Relaxed structures from a DFT study of these cases:
- an O vacancy with 2 N in place of 2 O beside it near the interface of amorphous Al2O3 on amorphous InGaZnO4
- an O vacancy near the interface of amorphous Al2O3 on amorphous InGaZnO4

They can include metastable forms and reference structures, such as a clean host or a free molecule. Learned potentials proposed many of the starting structures, and made any amorphous part.

A periodic cell (Al52Ga20In20N2O155Zn20, charge -2), relaxed in r2SCAN:
269
Lattice="11 0 0 0 11 0 0 0 25.6374" pbc="T T T"
O 7.617 9.499 0.216
O 0.318 9.93 0.222
Ga 8.291 3.752 0.367
In 2.583 3.957 0.529
O 5.725 7.173 0.635
Zn 7.013 0.265 0.763
Zn 3.64 0.541 0.754
Ga 5.712 5.296 1.113
O 8.982 5.333 1.09
In 3.597 7.524 1.105
O 1.412 7.728 1.127
In 9.447 9.108 1.102
O 5.909 3.234 1.188
In 10.97 6.15 1.212
O 3.857 5.399 1.308
O 3.129 2.223 1.649
O 9.094 2.654 1.625
O 3.374 9.777 1.578
Zn 10.994 2.886 1.699
O 0.419 0.964 1.765
Zn 1.498 9.656 1.851
O 0.964 4.465 2.167
O 5.733 0.319 2.269
O 9.676 7.533 2.539
O 8.797 10.62 2.487
Ga 5.801 2.123 2.601
O 6.42 5.537 2.874
Zn 8.467 5.808 2.985
Ga 10.384 0.309 3.142
O 4.356 7.69 3.094
Ga 2.87 2.043 3.449
O 0.412 9.718 3.479
In 4.34 9.883 3.475
Zn 8.868 2.847 3.555
O 1.104 6.707 3.661
O 7.171 2.045 3.827
O 4.612 2.705 3.916
Zn 5.019 4.721 4.044
Ga 1.347 4.86 3.981
Ga 10.781 7.955 3.977
O 2.953 0.36 4.113
O 9.379 4.54 4.246
O 1.603 2.985 4.321
Zn 2.922 7.114 4.288
In 6.1 7.337 4.316
In 7.483 10.953 4.28
O 6.119 9.41 4.41
O 10.08 1.46 4.528
O 3.209 5.178 4.591
O 7.995 6.887 5.006
Zn 1.647 10.193 4.984
O 3.023 8.851 5.1
Ga 5.694 2.427 5.555
Zn 0.096 2.898 5.635
O 6.199 4.216 5.566
O 8.842 10.125 5.636
O 10.72 8.114 5.766
O 0.824 4.888 5.872
O 6.583 0.92 6.016
In 8.323 4.963 5.99
O 5.081 6.793 6.114
In 2.763 4.093 6.438
O 4.1 2.365 6.605
In 8.711 8.246 6.627
O 0.938 10.768 6.692
In 9.835 0.527 6.794
Zn 0.301 6.506 6.751
In 3.941 8.3 6.92
Zn 2.721 0.915 7.045
O 9.65 2.675 7.043
O 1.463 2.548 7.159
O 4.193 10.389 7.338
Zn 5.655 5.385 7.396
O 9.433 6.281 7.398
O 1.822 7.63 7.528
O 6.971 8.806 7.747
Ga 0.851 9.227 7.745
O 7.41 4.472 7.836
In 6.365 10.841 7.754
O 3.978 4.517 8.132
O 10.109 9.037 8.35
O 8.367 0.445 8.364
In 8.012 2.604 8.58
Ga 4.307 2.689 8.592
O 5.982 1.906 8.698
In 0.16 3.097 8.726
Zn 8.558 5.534 9.041
O 3.253 1.141 9.064
O 4.168 8.299 9.064
Ga 3.834 10.199 9.229
O 10.862 1.077 9.259
O 5.853 6.088 9.306
O 1.913 9.722 9.286
Zn 2.236 7.63 9.515
In 6.272 8.121 9.594
O 9.441 3.872 9.694
Zn 1.541 0.527 9.911
Ga 9.916 8.04 9.902
O 5.612 10.379 9.949
O 1.645 3.905 9.956
O 0.369 6.986 10.121
O 8.277 7.176 10.112
In 9.322 0.217 10.347
Ga 4.538 5.241 10.251
O 4.367 3.362 10.481
Zn 5.981 1.383 10.601
O 7.918 1.745 10.665
O 3.005 6.349 10.747
Ga 2.693 2.99 11.223
O 9.785 9.381 11.194
In 0.98 5.417 11.304
O 2.092 1.306 11.572
In 9.081 3.023 11.848
O 3.433 9.282 11.782
Zn 7.645 6.546 11.9
O 5.158 5.799 11.994
Ga 4.168 7.42 11.951
O 5.938 8.299 12.046
O 10.993 3.619 12.147
O 7.9 4.728 12.178
Zn 5.154 10.203 12.187
O 5.263 1.095 12.326
O 10.084 0.864 12.418
O 2.506 4.069 12.748
Ga 0.857 1.06 12.883
Ga 9.869 8.997 12.997
O 8.384 7.853 13.212
Ga 2.358 9.108 13.297
Zn 4.159 4.831 13.38
O 0.527 5.704 13.356
O 0.586 8.318 13.368
O 3.248 7.372 13.529
Ga 6.104 1.923 13.7
Al 0.872 3.982 13.678
N 7.966 2.467 13.774
Al 7.305 4.256 13.763
Ga 6.717 8.367 13.839
O 5.606 3.696 13.872
O 1.552 10.697 13.886
O 6.371 10.144 14.105
O 0.907 2.287 14.202
Al 0.685 6.945 14.52
O 9.567 9.993 14.524
In 9.225 1.068 14.655
N 7.442 5.564 14.954
O 3.124 9.252 15.153
O 4.114 5.685 15.317
Al 3.637 7.519 15.331
O 5.699 7.631 15.307
O 5.41 1.407 15.421
O 10.25 7.228 15.503
O 0.869 4.314 15.575
Al 1.898 10.418 15.637
O 1.969 6.771 15.693
Al 6.233 10.872 15.694
O 3.08 3.322 15.834
Al 5.824 5.714 15.795
Al 1.327 2.527 15.945
Al 8.698 6.438 15.884
Al 9.844 8.95 15.934
Al 2.51 5.033 16.025
O 7.874 0.261 16.271
O 10.397 2.087 16.25
O 8.233 8.204 16.344
O 2.07 0.983 16.353
Al 4.621 2.715 16.391
O 0.426 9.661 16.418
O 5.666 4.112 16.789
O 5.56 9.729 16.846
Al 9.556 3.412 16.978
Al 6.56 8.191 16.957
O 8.958 5.088 17.114
O 3.934 7.656 17.307
O 7.922 2.796 17.369
O 6.626 6.356 17.445
Al 7.198 4.434 17.589
O 2.713 10.172 17.741
Al 7.873 1.098 17.815
O 2.483 5.199 17.815
Al 4.178 9.307 17.84
O 4.255 1.897 17.927
Al 2.587 1.056 18.145
O 1.434 2.618 18.073
Al 0.965 9.58 18.129
Al 2.73 6.859 18.329
O 10.213 3.452 18.633
O 1.364 7.916 18.557
O 6.466 0.505 18.675
Al 1.219 4.315 18.723
O 6.806 8.498 18.737
O 10.232 9.096 18.707
O 9.347 0.826 18.777
O 0.871 0.228 18.9
Al 10.908 1.804 18.869
O 0.11 5.689 18.922
Al 7.224 6.787 19.177
O 7.498 4.747 19.338
Al 9.44 5.033 19.324
Al 10.714 7.416 19.312
O 8.966 6.81 19.37
Al 5.096 1.503 19.48
O 4.563 9.33 19.633
Al 9.5 10.319 19.725
Al 6.389 9.954 19.811
O 3.303 0.894 19.922
O 3.466 6.72 19.942
O 1.939 4.233 20.388
O 5.959 6.38 20.364
O 5.997 2.791 20.45
O 7.996 10.214 20.543
O 0.49 1.93 20.572
Al 4.859 7.76 20.747
Al 1.028 0.189 20.796
Al 6.169 4.613 20.803
O 5.547 0.346 20.888
O 2.08 9.73 20.861
O 9.804 4.687 21.024
O 0.142 7.44 21.034
Al 3.774 10.464 20.969
Al 2.993 5.489 21.102
O 10.455 10.435 21.155
O 6.228 8.773 21.447
Al 1.372 3.018 21.567
O 4.405 4.561 21.644
Al 6.604 1.646 21.836
Al 1.686 8.165 21.812
Al 0.09 5.777 21.9
O 3.643 8.241 22.013
O 1.871 6.285 22.198
Al 7.603 9.615 22.163
O 8.274 2.333 22.262
O 7.202 4.864 22.308
Al 8.864 4.186 22.445
O 2.752 2.448 22.547
O 1.074 0.442 22.596
O 0.525 4.021 22.696
O 3.895 10.91 22.784
Al 10.631 10.253 22.936
O 6.983 0.097 23.005
Al 4.186 3.389 22.96
O 9.076 9.079 23.006
O 5.647 2.422 23.133
O 9.801 5.952 23.137
O 0.779 8.846 23.289
Al 2.532 0.853 23.378
O 5.034 6.418 23.556
Al 4.174 7.896 23.65
Al 6.591 5.763 23.73
Al 9.292 7.475 23.807
Al 5.372 10.816 23.779
Al 8.738 1.739 23.895
O 10.026 0.546 24.195
O 9.34 3.543 24.195
O 7.587 7.176 24.194
O 5.397 9.106 24.252
Al 0.114 3.956 24.382
O 4.093 3.496 24.712
O 2.851 8.042 24.759
O 2.208 0.568 25.033
Al 5.746 2.649 25.045
Al 1.068 8.392 25.037
O 6.715 4.598 25.087
O 5.218 0.831 25.215
O 7.533 1.951 25.19
O 1.011 5.181 25.231
Al 6.597 8.236 25.235
O 10.284 7.684 25.253
O 0.596 2.587 25.367
Al 0.493 0.76 25.551

A periodic cell (Al52Ga20In20N2O155Zn20), relaxed in r2SCAN:
269
Lattice="11 0 0 0 11 0 0 0 25.6374" pbc="T T T"
O 7.588 9.487 0.244
O 0.285 9.927 0.247
Ga 8.27 3.733 0.361
In 2.565 3.951 0.519
O 5.707 7.174 0.65
Zn 6.92 0.248 0.676
Zn 3.59 0.535 0.711
Ga 5.694 5.295 1.103
O 8.968 5.311 1.1
In 3.577 7.508 1.085
O 1.395 7.722 1.129
In 9.424 9.101 1.102
O 5.9 3.226 1.195
In 10.952 6.142 1.188
O 3.84 5.386 1.322
O 3.113 2.213 1.629
O 9.073 2.634 1.625
O 3.382 9.773 1.562
Zn 10.973 2.881 1.681
O 0.419 0.965 1.769
Zn 1.508 9.656 1.826
O 0.931 4.455 2.185
O 5.767 0.295 2.278
O 9.69 7.513 2.532
Ga 5.833 2.099 2.594
O 8.841 10.557 2.555
O 6.41 5.535 2.875
Zn 8.468 5.787 2.976
O 4.359 7.685 3.079
Ga 10.418 0.287 3.151
Ga 2.889 2.021 3.424
In 4.376 9.871 3.437
Zn 8.878 2.817 3.548
O 0.459 9.704 3.478
O 1.143 6.694 3.675
O 7.184 2.014 3.843
O 4.63 2.672 3.902
Ga 10.819 7.944 3.94
Zn 5.023 4.682 4.021
Ga 1.374 4.847 3.973
O 2.988 0.339 4.079
O 1.66 2.973 4.341
O 9.351 4.515 4.252
Zn 2.948 7.105 4.3
In 6.091 7.318 4.279
In 7.506 10.928 4.282
O 6.138 9.388 4.41
O 10.11 1.444 4.529
O 3.23 5.163 4.589
O 7.982 6.878 4.972
Zn 1.706 10.175 4.955
O 3.079 8.842 5.104
Ga 5.704 2.382 5.545
O 6.195 4.178 5.546
Zn 0.111 2.862 5.619
O 10.717 8.081 5.723
O 8.86 10.123 5.657
O 0.835 4.848 5.863
O 6.604 0.888 6.029
In 8.279 4.962 5.959
O 5.11 6.767 6.096
In 2.778 4.009 6.387
O 4.119 2.296 6.596
In 8.719 8.224 6.593
Zn 0.304 6.481 6.697
O 0.984 10.74 6.655
In 9.886 0.475 6.836
In 4.009 8.287 6.915
O 9.674 2.614 7.037
Zn 2.757 0.867 7.072
O 1.475 2.497 7.149
O 9.427 6.252 7.341
Zn 5.63 5.356 7.408
O 4.213 10.355 7.353
O 1.865 7.598 7.459
Ga 0.915 9.191 7.686
In 6.387 10.776 7.745
O 7.406 4.443 7.799
O 6.995 8.735 7.756
O 3.968 4.463 8.066
O 10.157 9.032 8.229
O 8.374 0.418 8.35
In 8.009 2.572 8.536
Ga 4.322 2.665 8.603
O 6 1.89 8.718
In 0.169 3.065 8.7
Zn 8.544 5.512 8.998
O 3.289 1.091 9.082
O 4.205 8.259 9.053
O 10.899 1.022 9.164
O 5.843 6.039 9.311
O 1.94 9.673 9.252
Ga 3.882 10.147 9.273
Zn 2.27 7.574 9.444
O 9.435 3.85 9.625
In 6.303 8.066 9.655
Ga 9.975 8.033 9.779
Zn 1.562 0.468 9.893
O 1.618 3.915 9.915
O 5.709 10.325 9.862
O 0.375 6.914 9.97
O 8.345 7.165 10.018
In 9.364 0.21 10.295
Ga 4.556 5.224 10.322
O 4.319 3.355 10.465
Zn 6.046 1.248 10.58
O 7.981 1.727 10.649
O 2.995 6.357 10.732
O 9.808 9.359 11.023
Ga 2.642 2.997 11.195
In 1.003 5.442 11.272
O 2.02 1.325 11.534
In 9.02 3.135 11.775
O 3.533 9.345 11.769
Zn 8.153 6.707 11.927
O 7.893 4.871 12.023
Ga 4.194 7.424 11.96
O 5.998 8.207 11.992
O 10.948 3.599 12.084
O 5.048 5.742 12.053
O 5.424 1.032 12.333
O 10.152 0.489 12.407
Zn 5.274 10.119 12.412
O 2.411 4.05 12.734
Ga 0.854 1.043 12.897
Ga 9.97 9.4 12.91
O 8.551 8.108 13.124
O 0.429 5.746 13.279
O 0.6 8.454 13.288
Ga 2.408 9.177 13.281
Zn 4.044 4.808 13.428
O 3.223 7.431 13.502
Al 0.762 4.004 13.648
Al 7.217 4.46 13.597
Ga 6.166 2.002 13.677
N 8.021 2.64 13.74
O 5.604 3.745 13.781
Ga 6.811 8.093 13.885
O 1.66 10.774 13.905
O 6.365 9.94 14.118
O 0.686 2.288 14.191
Al 0.633 7.042 14.408
N 7.287 5.979 14.614
O 9.588 10.134 14.587
In 9.21 1.177 14.715
O 3.135 9.287 15.161
O 5.391 1.412 15.329
O 4.043 5.704 15.282
Al 3.588 7.554 15.328
O 10.202 7.279 15.417
O 5.56 7.673 15.39
O 0.82 4.331 15.509
O 1.898 6.804 15.606
Al 6.187 10.841 15.622
Al 5.756 5.815 15.749
Al 8.634 6.513 15.747
Al 1.91 10.438 15.672
O 3.037 3.352 15.775
Al 1.265 2.56 15.926
Al 9.822 8.991 15.9
Al 2.435 5.076 15.981
O 7.797 0.325 16.223
O 2.03 1.034 16.338
O 10.366 2.104 16.328
Al 4.592 2.734 16.315
O 8.175 8.251 16.282
O 0.423 9.657 16.406
O 5.7 4.143 16.604
O 8.79 5.045 16.794
Al 6.508 8.232 16.946
O 5.524 9.78 16.859
Al 9.469 3.431 16.968
O 3.86 7.681 17.316
O 7.848 2.799 17.387
O 6.61 6.354 17.391
Al 7.141 4.442 17.566
O 2.67 10.214 17.708
Al 7.808 1.1 17.8
O 2.426 5.24 17.774
Al 4.129 9.335 17.824
O 4.242 1.963 17.883
Al 2.553 1.107 18.122
O 1.378 2.669 18.059
Al 0.922 9.601 18.122
Al 2.684 6.883 18.344
O 10.106 3.497 18.619
O 1.323 7.941 18.576
O 6.418 0.511 18.677
Al 1.202 4.351 18.719
O 6.762 8.497 18.723
O 10.186 9.107 18.692
O 9.29 0.833 18.754
Al 10.841 1.837 18.824
O 0.825 0.258 18.88
O 0.06 5.695 18.919
Al 7.19 6.786 19.145
O 7.481 4.769 19.302
O 8.933 6.803 19.343
Al 10.676 7.432 19.308
Al 9.41 5.034 19.404
Al 5.066 1.532 19.452
O 4.519 9.35 19.623
Al 9.451 10.332 19.704
Al 6.343 9.966 19.799
O 3.288 0.93 19.874
O 3.428 6.723 19.946
O 5.924 6.386 20.341
O 5.966 2.819 20.439
O 1.91 4.256 20.385
O 0.435 1.962 20.54
O 7.951 10.215 20.529
Al 4.819 7.774 20.73
Al 0.961 0.216 20.773
Al 6.123 4.631 20.81
O 5.507 0.373 20.887
O 2.041 9.77 20.857
Al 3.735 10.504 20.939
O 0.102 7.444 21.038
O 9.776 4.691 21.072
Al 2.957 5.507 21.12
O 10.403 10.443 21.141
O 6.182 8.783 21.444
Al 1.334 3.026 21.549
O 4.373 4.58 21.661
Al 6.567 1.659 21.819
Al 1.652 8.187 21.802
Al 0.068 5.791 21.931
O 3.601 8.242 22.005
Al 7.567 9.617 22.148
O 1.837 6.305 22.216
O 8.237 2.343 22.266
O 7.168 4.876 22.312
O 2.719 2.448 22.53
Al 8.82 4.181 22.472
O 1.01 0.476 22.577
O 0.515 4.026 22.704
O 3.849 10.916 22.768
Al 10.589 10.26 22.919
O 6.96 0.104 23.003
Al 4.149 3.386 22.953
O 9.038 9.083 23.004
O 5.614 2.423 23.131
O 9.783 5.951 23.174
O 0.747 8.867 23.29
Al 2.48 0.853 23.352
O 5.002 6.433 23.591
Al 4.138 7.911 23.638
Al 6.558 5.771 23.734
Al 5.333 10.823 23.746
Al 9.261 7.483 23.809
Al 8.695 1.718 23.886
O 9.989 0.536 24.208
O 9.312 3.531 24.21
O 7.56 7.177 24.204
O 5.365 9.119 24.254
Al 0.09 3.949 24.378
O 4.066 3.492 24.712
O 2.822 8.055 24.762
O 2.161 0.549 25.009
Al 5.718 2.656 25.035
Al 1.041 8.401 25.031
O 6.689 4.601 25.096
O 5.189 0.825 25.207
O 7.498 1.948 25.188
O 0.995 5.167 25.239
Al 6.561 8.236 25.229
O 10.255 7.69 25.261
O 0.575 2.583 25.372
Al 0.454 0.755 25.543

A periodic cell (Al52Ga20In20N2O155Zn20, charge +1, net moment 1 μB), relaxed in r2SCAN:
269
Lattice="11 0 0 0 11 0 0 0 25.6374" pbc="T T T"
O 0.28 9.92 0.247
Ga 8.283 3.737 0.34
O 7.583 9.487 0.251
In 2.573 3.966 0.516
Zn 6.911 0.252 0.671
Zn 3.568 0.546 0.706
O 5.716 7.179 0.663
Ga 5.701 5.302 1.107
O 8.974 5.315 1.094
In 3.591 7.523 1.089
O 1.401 7.718 1.131
In 9.419 9.1 1.104
O 5.878 3.237 1.19
In 10.951 6.145 1.169
O 3.846 5.398 1.338
O 3.103 2.219 1.64
O 9.071 2.65 1.632
O 3.367 9.797 1.589
Zn 10.977 2.891 1.659
O 0.41 0.97 1.767
Zn 1.49 9.646 1.833
O 0.928 4.473 2.181
O 5.789 0.302 2.307
Ga 5.829 2.112 2.586
O 9.676 7.519 2.554
O 8.84 10.561 2.573
O 6.427 5.561 2.889
Zn 8.475 5.782 2.963
O 4.373 7.715 3.095
Ga 10.414 0.307 3.155
Ga 2.894 2.036 3.436
Zn 8.871 2.846 3.545
O 0.447 9.717 3.496
In 4.363 9.899 3.459
O 1.125 6.722 3.701
O 7.173 2.054 3.853
O 4.637 2.706 3.902
Zn 5.039 4.711 4.019
Ga 1.377 4.877 3.962
Ga 10.792 7.964 3.971
O 2.984 0.369 4.148
O 1.673 3.009 4.346
O 9.349 4.535 4.278
Zn 2.942 7.133 4.274
In 6.105 7.348 4.314
In 7.5 10.938 4.274
O 6.116 9.418 4.456
O 10.109 1.46 4.55
O 3.242 5.198 4.576
Zn 1.672 10.187 4.986
O 7.981 6.915 5.061
O 3.041 8.85 5.124
Ga 5.754 2.419 5.515
Zn 0.11 2.909 5.601
O 6.212 4.226 5.582
O 8.844 10.134 5.69
O 10.721 8.117 5.767
O 0.847 4.881 5.87
O 6.655 0.933 6.028
In 8.307 4.995 6.001
O 5.113 6.813 6.134
In 2.797 4.041 6.353
O 4.151 2.333 6.572
Zn 0.335 6.513 6.715
In 8.745 8.248 6.658
O 0.947 10.745 6.696
In 9.865 0.527 6.811
In 3.958 8.307 6.922
Zn 2.761 0.909 7.028
O 1.496 2.519 7.122
O 9.689 2.662 7.065
O 4.223 10.406 7.327
Zn 5.659 5.38 7.397
O 9.469 6.272 7.405
O 1.829 7.635 7.565
In 6.415 10.853 7.746
O 7.019 8.823 7.776
Ga 0.872 9.234 7.781
O 7.452 4.48 7.865
O 3.973 4.511 8.05
O 8.414 0.444 8.399
O 10.157 8.991 8.43
Ga 4.37 2.709 8.524
In 8.055 2.61 8.601
O 6.036 1.91 8.672
In 0.196 3.054 8.677
O 3.296 1.18 9.075
Zn 8.615 5.545 9.059
O 4.201 8.323 9.054
O 10.922 1.018 9.186
Ga 3.87 10.23 9.204
O 5.897 6.108 9.317
O 1.96 9.744 9.292
Zn 2.274 7.653 9.546
In 6.292 8.154 9.597
O 9.526 3.869 9.728
Zn 1.584 0.543 9.941
O 5.643 10.402 9.928
O 1.55 3.785 10.047
Ga 9.982 8.033 10.01
O 8.32 7.185 10.143
Ga 4.642 5.267 10.325
O 0.453 7 10.305
In 9.399 0.255 10.376
O 4.459 3.401 10.402
Zn 6.048 1.414 10.579
O 7.974 1.782 10.678
O 3.103 6.377 10.754
Ga 2.823 2.93 11.16
O 9.822 9.406 11.295
In 1.179 5.38 11.388
O 2.181 1.28 11.609
In 9.174 3.113 11.84
O 3.415 9.29 11.782
Zn 7.501 6.519 11.854
Ga 4.202 7.473 11.986
O 5.957 8.384 11.989
O 7.794 4.69 12.107
O 5.249 5.879 12.051
O 10.226 1.172 12.222
Zn 5.096 10.277 12.155
O 5.243 1.164 12.269
O 2.556 4.13 12.526
O 10.674 4.436 12.601
Ga 0.935 1.096 12.925
Ga 9.89 8.844 13.067
O 8.342 7.763 13.238
Ga 2.348 9.098 13.301
Zn 4.1 4.866 13.381
O 0.601 8.081 13.403
O 3.281 7.407 13.573
Ga 6.065 1.929 13.693
Al 7.266 4.209 13.69
N 7.969 2.461 13.793
O 5.572 3.719 13.839
Ga 6.738 8.497 13.786
O 1.418 10.626 13.883
Al 0.519 4.061 14.075
O 6.335 10.248 14.057
O 0.856 2.358 14.222
O 1.467 5.467 14.401
O 9.558 9.956 14.506
In 9.149 1.029 14.777
Al 0.838 7.037 14.841
N 7.472 5.57 14.921
O 3.228 9.371 15.062
O 5.772 7.661 15.225
O 4.142 5.768 15.307
O 5.311 1.459 15.382
Al 3.764 7.654 15.364
O 10.268 7.228 15.606
Al 1.945 10.421 15.658
Al 6.142 10.927 15.68
O 2.889 3.439 15.781
O 0.086 4.032 15.88
Al 2.534 5.196 15.911
Al 5.81 5.752 15.861
Al 8.69 6.49 16.003
O 2.11 7.106 16.049
Al 9.83 8.993 16.014
Al 1.19 2.451 16.057
O 7.797 0.217 16.265
O 2.156 1.01 16.287
Al 4.475 2.776 16.341
O 8.211 8.238 16.333
O 10.358 1.743 16.415
O 0.459 9.649 16.376
O 5.678 4.111 16.713
Al 9.679 3.404 16.844
O 5.525 9.762 16.809
O 8.805 5.024 17.023
Al 6.529 8.245 16.963
O 7.974 2.73 17.282
O 4.104 7.694 17.326
O 6.631 6.404 17.378
Al 7.197 4.277 17.615
O 2.402 5.209 17.709
O 2.702 10.159 17.663
Al 7.858 1.069 17.816
O 4.214 1.974 17.896
Al 4.193 9.348 17.878
O 1.393 2.591 18.015
Al 2.572 1.064 18.131
Al 0.948 9.578 18.107
Al 2.692 6.905 18.164
O 10.184 3.448 18.584
Al 1.156 4.315 18.646
O 1.344 7.945 18.59
O 10.169 9.086 18.597
O 6.417 0.512 18.658
O 6.773 8.52 18.732
O 9.287 0.784 18.816
Al 10.836 1.768 18.806
O 0.049 5.694 18.848
O 0.859 0.214 18.856
Al 7.181 6.785 19.142
O 7.455 4.722 19.314
Al 9.404 5.009 19.304
O 8.922 6.793 19.293
Al 10.679 7.408 19.274
Al 5.069 1.529 19.457
O 4.533 9.359 19.644
Al 9.449 10.262 19.71
O 3.43 6.718 19.831
Al 6.354 9.965 19.836
O 3.305 0.895 19.864
O 1.889 4.221 20.308
O 5.927 6.382 20.333
O 5.959 2.807 20.437
O 0.453 1.91 20.516
O 7.961 10.19 20.558
Al 4.801 7.749 20.704
Al 0.972 0.178 20.771
Al 6.116 4.623 20.803
O 5.521 0.37 20.889
O 2.065 9.75 20.857
O 9.756 4.697 21.002
Al 2.941 5.497 21
O 0.07 7.449 21.004
Al 3.747 10.494 20.957
O 10.435 10.365 21.118
Al 1.326 3.018 21.506
O 6.168 8.773 21.45
O 4.351 4.585 21.616
Al 6.565 1.661 21.828
Al 1.644 8.157 21.773
Al 0.043 5.78 21.869
O 3.594 8.184 21.992
O 1.819 6.271 22.121
Al 7.553 9.6 22.175
O 8.238 2.335 22.258
O 7.166 4.865 22.302
Al 8.83 4.18 22.432
O 2.706 2.448 22.509
O 1.005 0.445 22.573
O 0.477 4.003 22.658
O 3.848 10.911 22.772
Al 4.132 3.406 22.934
Al 10.59 10.232 22.912
O 6.948 0.099 23.015
O 9.037 9.075 23.013
O 5.602 2.438 23.125
O 9.779 5.941 23.137
Al 2.471 0.856 23.342
O 0.745 8.83 23.279
O 5.005 6.407 23.613
Al 4.142 7.885 23.629
Al 6.569 5.76 23.729
Al 9.27 7.467 23.801
Al 5.326 10.813 23.759
Al 8.698 1.72 23.881
O 9.987 0.527 24.2
O 9.31 3.533 24.199
O 7.566 7.17 24.203
O 5.365 9.104 24.25
Al 0.094 3.941 24.348
O 4.054 3.498 24.7
O 2.831 8.051 24.763
O 2.152 0.549 25.001
Al 5.711 2.666 25.026
Al 1.047 8.392 25.025
O 6.696 4.599 25.099
O 5.183 0.827 25.215
O 7.497 1.952 25.186
O 0.997 5.158 25.219
Al 6.566 8.229 25.227
O 10.257 7.677 25.261
O 0.564 2.579 25.359
Al 0.443 0.751 25.532
